Relaxed point defects in Li2Cu2SiSeTe3 (Pnma)

Each is one defect in a periodic cell, named by the atoms that it adds and removes. Nearby atoms may have rearranged, and its site needn't be the most stable one. Unless it was free, the lattice is the bulk crystal's, which may come from another functional.

One interstitial H atom (Cu16HLi16Se8Si8Te24, charge +1), loosely relaxed in r2SCAN:
73
Lattice="0 8.5097 -6.9842 0 8.5097 6.9842 14.2405 0 0" pbc="T T T"
Cu 11.974 8.46 -5.872
Te 2.423 8.369 -5.397
Se 6.028 6.374 -5.23
Se 13.111 6.383 -5.18
Te 9.527 8.382 -4.976
Te 12.892 10.638 -4.922
Si 1.09 6.365 -4.558
Cu 4.905 8.449 -4.564
Li 8.096 10.632 -4.189
Li 3.117 10.616 -3.551
Li 11.15 6.381 -3.412
Li 6.158 6.369 -2.724
Cu 9.361 4.187 -2.386
Cu 9.353 8.561 -2.382
Si 13.111 10.628 -2.405
Cu 9.376 12.707 -2.373
Te 4.699 4.115 -1.984
Te 1.324 6.332 -2.036
Te 4.723 8.632 -1.968
Te 4.712 12.643 -1.972
Se 1.129 10.557 -1.799
Se 8.226 2.116 -1.679
Se 8.226 10.639 -1.672
H 0.833 13.299 -1.621
Te 11.818 4.111 -1.496
Te 11.809 8.65 -1.491
Te 11.85 12.644 -1.494
Te 8.487 6.371 -1.411
Te 8.465 14.88 -1.412
Cu 2.219 12.654 -1.179
Si 6.003 2.132 -1.064
Cu 2.253 4.148 -1.102
Cu 2.282 8.491 -1.086
Si 6.002 10.629 -1.051
Li 13.212 6.379 -0.731
Li 13.229 14.95 -0.702
Li 4.07 6.343 -0.057
Li 4.14 14.922 0.028
Li 10.172 2.13 0.091
Li 10.184 10.644 0.09
Li 0.974 2.1 0.725
Li 0.981 10.608 0.741
Cu 11.957 4.288 1.092
Si 8.236 6.376 1.104
Cu 11.96 8.465 1.101
Cu 11.991 12.809 1.104
Si 8.249 14.889 1.107
Te 5.762 2.129 1.454
Te 2.417 4.347 1.502
Te 2.418 8.35 1.514
Te 5.76 10.634 1.466
Te 2.406 12.91 1.475
Se 5.997 6.379 1.708
Se 13.07 6.372 1.795
Te 9.522 4.378 2.014
Te 9.517 8.379 2.006
Te 9.541 12.892 2.005
Te 12.892 10.629 2.066
Si 1.066 6.34 2.275
Cu 4.875 4.311 2.411
Cu 4.87 8.448 2.41
Cu 4.855 12.816 2.403
Li 8.104 10.644 2.789
Li 3.088 10.672 3.417
Li 11.098 6.389 3.596
Li 6.155 6.382 4.215
Cu 9.344 8.55 4.597
Si 13.106 10.622 4.586
Te 1.395 6.516 4.854
Te 4.726 8.629 5.01
Se 1.118 10.589 5.171
Te 11.799 8.644 5.498
Cu 2.338 8.665 6.034

One interstitial H atom (Cu16HLi16Se8Si8Te24, charge -1), loosely relaxed in r2SCAN:
73
Lattice="0 8.5097 -6.9842 0 8.5097 6.9842 14.2405 0 0" pbc="T T T"
Cu 11.986 8.493 -5.956
Te 2.403 8.421 -5.458
Se 13.095 6.434 -5.171
Te 12.856 10.702 -5.057
Te 9.513 8.4 -5.002
Cu 4.869 8.48 -4.578
Si 1.075 6.439 -4.537
Li 8.114 10.66 -4.197
Li 3.091 10.603 -3.492
Li 11.154 6.415 -3.381
H 14.193 8.697 -3.317
Li 6.117 6.364 -2.785
Si 13.503 9.907 -2.741
Cu 9.362 4.214 -2.409
Cu 9.287 8.552 -2.406
Cu 9.498 12.727 -2.303
Te 4.681 4.132 -1.972
Te 1.335 6.422 -2.003
Te 4.763 8.632 -1.969
Te 4.694 12.642 -1.964
Se 8.229 2.132 -1.697
Se 1.209 10.664 -1.746
Se 8.238 10.663 -1.687
Te 11.944 12.541 -1.578
Te 11.81 4.119 -1.494
Te 11.728 8.579 -1.462
Te 8.414 6.363 -1.424
Te 8.417 14.887 -1.434
Si 6.005 2.15 -1.07
Cu 2.222 4.235 -1.067
Cu 2.314 8.61 -1.086
Si 6.018 10.654 -1.065
Cu 2.238 12.8 -1.046
Li 13.198 6.382 -0.697
Li 13.154 14.804 -0.73
Li 10.308 10.766 -0.054
Li 4.011 6.408 -0.047
Li 4.002 14.928 -0.042
Li 10.201 2.147 0.079
Li 0.975 2.14 0.69
Li 0.928 10.677 0.734
Cu 11.966 12.879 0.961
Cu 11.933 4.406 1.117
Si 8.207 6.402 1.098
Cu 11.964 8.503 1.126
Si 8.212 14.917 1.078
Te 5.777 2.158 1.454
Te 2.384 4.402 1.533
Te 2.392 8.408 1.525
Te 5.766 10.667 1.457
Te 2.371 12.942 1.538
Se 5.966 6.407 1.707
Se 5.972 14.909 1.693
Se 13.107 6.441 1.825
Te 9.503 4.423 2.028
Te 9.497 8.401 1.977
Te 9.531 12.944 1.986
Te 12.839 10.704 2.057
Cu 4.84 4.326 2.422
Si 1.097 6.412 2.439
Cu 4.847 8.484 2.412
Cu 4.83 12.841 2.411
Li 8.129 10.678 2.751
Li 3.056 10.65 3.433
Li 11.216 6.234 3.679
Li 6.096 6.4 4.224
Cu 9.332 8.539 4.568
Si 13.09 10.626 4.569
Te 1.31 6.442 4.964
Te 4.696 8.668 5.014
Se 1.097 10.668 5.169
Te 11.793 8.613 5.432
Cu 2.241 8.619 5.901

One interstitial H atom (Cu16HLi16Se8Si8Te24, atomic moments summing to 0.7 μB), loosely relaxed in r2SCAN:
73
Lattice="0 8.5097 -6.9842 0 8.5097 6.9842 14.2405 0 0" pbc="T T T"
Cu 11.995 8.444 -5.898
Te 2.431 8.383 -5.496
Se 13.137 6.385 -5.177
Te 9.54 8.375 -5.006
Te 12.9 10.623 -4.958
Si 1.122 6.402 -4.557
Cu 4.895 8.457 -4.602
Li 8.132 10.643 -4.226
Li 3.098 10.599 -3.616
Li 11.17 6.381 -3.441
Li 6.153 6.388 -2.785
Cu 9.386 4.214 -2.412
Cu 9.333 8.568 -2.407
Si 13.1 10.601 -2.442
Cu 9.346 12.722 -2.421
Te 4.736 4.129 -1.991
Te 1.336 6.423 -2.04
Te 4.733 8.636 -2.005
Se 1.108 10.597 -1.89
Te 4.558 12.603 -1.938
Se 8.274 2.133 -1.691
Se 8.213 10.655 -1.712
Te 11.837 4.093 -1.517
Te 11.796 8.624 -1.522
Te 11.797 12.598 -1.537
Te 8.447 14.901 -1.454
Te 8.463 6.381 -1.429
Si 6.045 2.143 -1.072
Cu 2.276 4.246 -1.12
Cu 2.289 8.591 -1.122
Si 5.978 10.661 -1.094
Cu 1.637 12.798 -0.897
Li 13.227 6.369 -0.75
Li 13.479 14.619 -0.695
H 0.24 12.894 -0.25
Li 4.085 6.404 -0.066
Li 4.055 14.891 -0.054
Li 10.24 2.094 0.056
Li 10.173 10.633 0.056
Li 1 2.143 0.707
Li 0.947 10.728 0.675
Cu 12.002 4.3 1.078
Si 8.231 6.381 1.095
Cu 11.967 8.442 1.073
Cu 12.077 12.793 1.055
Si 8.26 14.884 1.066
Te 5.809 10.625 1.431
Te 5.789 2.145 1.455
Te 2.42 4.413 1.465
Te 2.432 8.431 1.463
Te 2.481 12.922 1.586
Se 6.003 6.363 1.728
Se 6.031 14.894 1.686
Se 13.132 6.383 1.765
Te 9.55 4.387 1.975
Te 9.531 8.374 1.998
Te 9.577 12.901 1.974
Te 12.894 10.597 2.059
Si 1.134 6.423 2.325
Cu 4.879 8.454 2.39
Cu 4.965 12.808 2.412
Cu 4.837 4.297 2.462
Li 8.137 10.651 2.775
Li 3.104 10.611 3.446
Li 11.194 6.375 3.544
Li 6.076 6.295 4.254
Cu 9.432 8.562 4.611
Si 13.132 10.601 4.575
Te 1.459 6.512 4.821
Te 4.752 8.658 5.002
Se 1.129 10.683 5.173
Te 11.895 8.571 5.476
Cu 2.3 8.666 5.885
